Relaxed surfaces of Zr5Te4 (I4/m)

Miller indices refer to the conventional cell with roughly a = 10.8 Å, c = 3.8 Å. A slab's termination, or an adsorbate's site, needn't be the most stable one. Unless it was free, the lattice is the bulk crystal's, which may come from another functional.

A (110) slab with Te4Zr3 beyond the crystal's formula (Te16Zr18), relaxed in r2SCAN:
34
Lattice="7.7635 0 0 1.9409 7.6806 0 0 0 27.7863" pbc="T T F"
Te 1.904 6.12 7.561
Te 5.858 6.155 7.551
Zr 1.927 0.494 7.758
Te 3.917 2.525 8.312
Te 7.72 2.522 8.335
Zr 3.893 5.188 9.565
Zr 7.75 5.235 9.552
Zr 0.022 0.06 10.075
Zr 3.86 0.061 10.089
Zr 1.962 2.533 10.522
Zr 5.801 2.551 10.532
Te 1.943 5.185 11.756
Te 5.82 5.186 11.778
Zr 7.771 7.28 12.505
Te 3.877 1.79 12.645
Te 7.765 1.799 12.608
Zr 3.872 7.269 12.618
Te 7.769 5.89 15.141
Zr 7.773 0.411 15.168
Te 3.88 5.881 15.178
Zr 3.874 0.401 15.282
Te 1.939 2.496 16.03
Te 5.825 2.495 16.008
Zr 1.919 5.147 17.264
Zr 5.844 5.13 17.255
Zr 3.859 7.621 17.711
Zr 7.785 7.619 17.697
Zr 3.896 2.446 18.234
Zr 7.753 2.493 18.221
Te 3.925 5.159 19.452
Te 7.729 5.156 19.474
Zr 1.955 7.187 20.028
Te 5.788 1.526 20.235
Te 1.978 1.56 20.225

A (110) slab with Te4Zr3 beyond the crystal's formula (Te8Zr8), relaxed in r2SCAN:
16
Lattice="3.8817 0 0 1.9409 7.6806 0 0 0 27.7863" pbc="T T F"
Te 1.941 6.429 7.619
Te 3.882 2.63 8.502
Zr 3.882 5.337 9.429
Zr 3.882 0.23 10.105
Zr 1.941 2.66 10.681
Te 1.941 5.352 11.665
Zr 3.882 7.396 12.571
Te 3.882 1.911 12.739
Te 3.882 5.769 15.047
Zr 3.882 0.285 15.215
Te 1.941 2.329 16.121
Zr 1.941 5.02 17.105
Zr 3.882 7.45 17.681
Zr 3.882 2.344 18.357
Te 3.882 5.051 19.284
Te 1.941 1.252 20.167
